Relaxed surfaces of Y3ScS6 (P21/m)

Miller indices refer to the conventional cell with roughly a = 10.8 Å, b = 3.9 Å, c = 11.1 Å, beta = 108.5°. A slab's termination, or an adsorbate's site, needn't be the most stable one. Unless it was free, the lattice is the bulk crystal's, which may come from another functional.

A (10-2) slab (24 S, 4 Sc and 12 Y atoms), relaxed in r2SCAN+rVV10 with the first 11 atoms held:
40
Lattice="3.8575 0 0 0 20.9016 0 0 0 26.6789" pbc="T T F"
Sc 0.964 8.83 11.984
Sc 2.893 12.071 12.101
S 0.964 2.893 13.103
S 0.964 19.967 13.094
Y 2.893 4.853 13.295
S 0.964 16.179 13.415
S 0.964 6.735 13.491
S 2.893 9.917 13.472
S 0.964 12.771 13.585
Y 2.893 0.9 13.939
Y 2.893 17.991 13.855
S 0.964 12.014 7.512
S 0.964 8.318 7.634
S 0.964 4.555 7.793
Y 2.893 13.944 7.923
S 0.964 15.763 7.977
Y 2.893 6.344 8.387
Y 2.893 10.093 8.592
S 2.893 0.955 10.14
Y 0.964 3.162 10.051
S 2.893 8.089 10.511
Y 0.964 19.991 10.511
S 2.893 4.799 10.632
S 0.964 10.985 10.605
S 2.893 14.149 10.584
S 2.893 18.079 10.616
Y 0.964 15.973 10.682
Y 0.964 10.624 15.556
Y 0.964 14.501 15.681
S 2.893 4.857 15.839
S 0.964 1.825 15.892
S 2.893 19.776 15.854
S 2.893 16.223 16.141
S 2.893 12.384 16.441
Y 0.964 6.595 16.472
S 2.893 8.589 16.562
Sc 0.964 20.83 17.346
Sc 2.893 3.158 17.69
S 0.964 4.511 18.513
S 2.893 0.801 18.71

A (30-1) slab (36 S, 6 Sc and 18 Y atoms), relaxed in r2SCAN+rVV10 with the first 22 atoms held:
60
Lattice="3.8575 0 0 0 31.7108 0 0 0 25.7753" pbc="T T F"
S 0.964 2.394 10.949
S 2.893 18.777 11.238
S 0.964 15.238 11.438
S 2.893 31.288 11.546
S 2.893 11.784 11.718
S 2.893 23.927 12.294
S 2.893 27.394 12.286
Sc 0.964 25.559 12.454
Y 2.893 21.234 12.727
Y 0.964 29.621 12.687
Y 0.964 17.606 12.822
Y 0.964 10.477 13.048
Y 2.893 14.105 12.953
Y 2.893 2.09 13.088
Sc 2.893 6.152 13.321
S 0.964 4.317 13.49
S 0.964 7.784 13.481
S 0.964 19.927 14.057
S 0.964 0.423 14.229
S 2.893 16.473 14.337
S 0.964 12.934 14.537
S 2.893 29.317 14.827
S 2.893 8.492 7.763
S 0.964 4.725 7.863
S 2.893 1.071 8.102
S 2.893 20.857 8.078
S 2.893 16.939 8.464
S 2.893 13.425 8.552
Sc 0.964 15.122 8.88
Y 0.964 7.133 9.026
Y 0.964 19.202 9.104
Y 2.893 3.609 9.214
Y 2.893 10.672 9.272
Y 0.964 0.085 9.528
Y 2.893 23.077 9.623
S 0.964 25.361 9.578
S 0.964 28.879 9.616
Sc 2.893 27.28 9.827
S 0.964 9.409 10.53
S 0.964 21.592 10.738
S 2.893 5.964 10.839
S 0.964 25.747 14.936
S 2.893 10.119 15.038
S 2.893 22.301 15.245
Sc 0.964 4.431 15.948
S 2.893 2.832 16.16
S 2.893 6.349 16.197
Y 0.964 8.634 16.153
Y 2.893 31.626 16.247
Y 0.964 21.038 16.503
Y 0.964 28.101 16.562
Y 2.893 12.509 16.671
Y 2.893 24.578 16.749
Sc 2.893 16.589 16.895
S 0.964 18.286 17.223
S 0.964 14.771 17.311
S 0.964 10.854 17.697
S 0.964 30.64 17.673
S 2.893 26.986 17.913
S 0.964 23.219 18.012

A (10-1) slab (24 S, 4 Sc and 12 Y atoms), relaxed in r2SCAN+rVV10 with the first 20 atoms held:
40
Lattice="3.8575 0 0 0 12.8267 0 0 0 31.7135" pbc="T T F"
S 0.964 3.241 12.111
Y 2.893 10.961 12.073
S 0.964 9.134 12.444
Sc 2.893 4.856 12.998
S 2.893 0.609 13.221
S 0.964 6.119 14.045
Sc 0.964 1.872 14.267
S 2.893 10.421 14.821
S 2.893 3.487 15.154
Y 0.964 8.594 15.192
S 0.964 0.614 16.521
Y 0.964 5.108 16.733
S 2.893 7.128 16.72
Y 2.893 11.654 17.143
S 0.964 9.797 17.801
S 2.893 3.659 18.336
Y 0.964 1.802 18.994
S 0.964 6.328 19.417
Y 2.893 8.348 19.404
S 2.893 0.015 19.615
S 0.964 6.615 7.641
S 2.893 0.337 7.767
Y 2.893 4.968 8.378
Y 0.964 11.58 8.35
S 0.964 3.106 8.899
S 2.893 9.738 9.303
Y 0.964 7.887 10.019
Y 2.893 1.731 10.454
S 2.893 6.147 10.766
S 0.964 12.537 10.751
Y 2.893 4.942 20.938
S 0.964 10.024 20.95
S 0.964 3.155 21.249
S 2.893 7.272 22.121
Sc 2.893 11.602 22.051
S 0.964 0.064 23.039
Sc 0.964 8.732 23.027
Y 0.964 2.585 23.748
S 2.893 10.005 24.009
S 2.893 4.176 24.118

A (10-3) slab (36 S, 6 Sc and 18 Y atoms), relaxed in r2SCAN+rVV10 with the first 22 atoms held:
60
Lattice="3.8575 0 0 0 30.6761 0 0 0 26.5779" pbc="T T F"
S 2.893 28.845 11.359
S 0.964 12.294 11.509
S 0.964 15.679 11.947
S 0.964 0.958 11.977
S 0.964 19.464 12.303
S 2.893 4.093 12.523
Y 2.893 17.384 12.701
Sc 0.964 29.27 12.944
Y 0.964 5.91 13.05
S 0.964 23.228 12.991
Y 0.964 9.914 13.118
Y 2.893 21.119 13.46
Y 2.893 25.123 13.528
Sc 2.893 1.763 13.634
S 2.893 7.805 13.587
Y 0.964 13.649 13.877
S 0.964 26.941 14.055
S 2.893 11.57 14.275
S 2.893 15.354 14.631
S 2.893 30.075 14.601
S 2.893 18.739 15.069
S 0.964 2.188 15.219
S 2.893 7.197 8.012
S 0.964 25.931 8.083
S 0.964 10.835 8.351
S 0.964 29.717 8.604
S 2.893 14.197 8.663
Y 2.893 27.609 8.968
Sc 0.964 8.404 9.067
S 0.964 2.809 9.176
Y 0.964 15.723 9.333
S 2.893 17.966 9.45
Y 2.893 4.788 9.628
S 2.893 21.818 9.722
Y 2.893 0.668 9.844
Sc 2.893 11.646 9.757
Y 0.964 19.917 9.756
Y 0.964 24.105 10.015
S 0.964 6.374 10.557
S 2.893 25.586 10.893
S 2.893 9.495 11.036
S 0.964 21.538 15.542
S 0.964 5.447 15.685
S 2.893 24.66 16.021
Y 2.893 6.929 16.563
Y 0.964 30.365 16.734
Y 2.893 11.116 16.822
Sc 0.964 19.387 16.821
S 0.964 9.215 16.856
Y 0.964 26.245 16.95
S 0.964 13.067 17.128
Y 2.893 15.311 17.245
S 2.893 28.224 17.402
Sc 2.893 22.629 17.511
Y 0.964 3.424 17.61
S 0.964 16.836 17.914
S 2.893 1.317 17.974
S 2.893 20.198 18.227
S 2.893 5.102 18.495
S 0.964 23.836 18.565

A (10-3) slab (72 S, 12 Sc and 36 Y atoms), relaxed in r2SCAN+rVV10:
120
Lattice="7.7151 0 0 0 30.6761 0 0 0 26.5779" pbc="T T F"
S 0.948 21.952 7.903
S 6.744 7.378 8.006
S 0.965 25.908 8.077
S 0.936 10.856 8.22
S 4.841 10.857 8.22
S 4.833 25.745 8.225
S 4.83 29.565 8.641
S 2.887 14.278 8.719
S 6.756 14.299 8.679
S 0.962 29.597 8.673
Y 2.902 27.38 9.047
S 0.878 2.683 9.097
S 4.871 2.655 9.124
Y 6.754 27.405 9.054
Sc 0.734 8.642 9.276
Sc 5.038 8.642 9.276
Y 0.974 15.924 9.341
Y 4.813 15.904 9.35
Y 6.743 4.761 9.545
S 2.903 18.016 9.473
S 6.745 18.013 9.488
Sc 2.889 11.768 9.611
Sc 6.747 11.883 9.603
Y 0.965 20.134 9.625
Y 2.907 0.395 9.837
Y 6.749 0.519 9.838
Y 0.965 23.781 9.815
Y 2.879 4.252 9.903
Y 4.826 19.904 10.05
S 1.154 6.283 10.285
S 4.609 6.279 10.276
Y 4.83 23.961 10.252
S 3.003 21.748 10.602
S 6.65 21.746 10.62
S 2.889 9.409 10.731
S 6.744 9.523 10.882
S 2.805 25.446 10.978
S 6.847 25.457 10.983
S 0.978 12.257 11.363
S 4.8 12.268 11.363
S 2.911 28.761 11.443
S 6.735 28.793 11.433
S 0.97 15.799 11.94
S 4.814 0.913 11.978
S 0.977 0.974 11.951
S 4.818 15.824 11.956
S 6.742 4.122 12.279
S 0.968 19.469 12.424
S 2.889 4.032 12.523
S 4.825 19.403 12.589
Y 2.871 17.433 12.933
Y 6.775 17.423 12.93
Sc 0.955 29.308 12.93
Y 0.964 5.877 12.977
Y 4.809 5.881 12.973
Y 1.01 9.838 12.97
Y 4.769 9.841 12.971
S 0.97 23.208 13
Sc 4.833 29.217 13.009
S 4.826 23.277 13.098
S 6.747 7.756 13.48
Sc 2.903 1.725 13.648
Sc 6.74 1.816 13.569
S 2.887 7.826 13.578
Y 0.986 13.601 13.645
Y 4.797 13.61 13.648
Y 2.848 21.196 13.608
Y 6.804 21.193 13.607
Y 2.893 25.157 13.601
Y 6.763 25.152 13.605
S 6.748 11.63 13.988
S 0.968 27.001 14.055
S 2.889 11.564 14.154
S 4.83 26.912 14.298
S 2.887 15.234 14.638
S 6.755 15.209 14.622
S 2.881 30.059 14.627
S 6.759 30.121 14.6
S 4.838 2.241 15.145
S 0.946 2.272 15.135
S 2.88 18.776 15.215
S 6.772 18.766 15.215
S 1.052 5.587 15.6
S 4.725 5.576 15.594
S 4.828 21.51 15.696
S 0.969 21.624 15.847
S 0.855 9.285 15.976
S 4.923 9.287 15.958
Y 6.743 7.072 16.326
S 2.703 24.75 16.293
S 6.964 24.754 16.302
Y 6.746 11.13 16.528
Y 0.978 26.782 16.675
Y 4.823 30.515 16.74
Y 0.95 30.638 16.741
Y 2.893 7.253 16.762
Y 2.893 10.9 16.953
Sc 4.826 19.15 16.975
Sc 0.969 19.265 16.967
Y 4.83 26.273 17.033
S 0.955 13.017 17.105
S 4.828 13.02 17.09
Y 2.883 15.109 17.237
Y 6.76 15.129 17.228
Sc 3.123 22.391 17.302
Sc 6.534 22.391 17.302
Y 4.819 3.629 17.524
Y 0.955 3.653 17.531
S 2.979 28.35 17.481
S 6.702 28.378 17.454
S 2.896 1.436 17.905
S 6.742 1.468 17.937
S 4.816 16.734 17.899
S 0.971 16.756 17.859
S 6.739 5.288 18.353
S 2.921 20.177 18.358
S 6.732 20.176 18.358
S 2.893 5.125 18.501
S 4.828 23.656 18.572
S 2.91 9.081 18.675
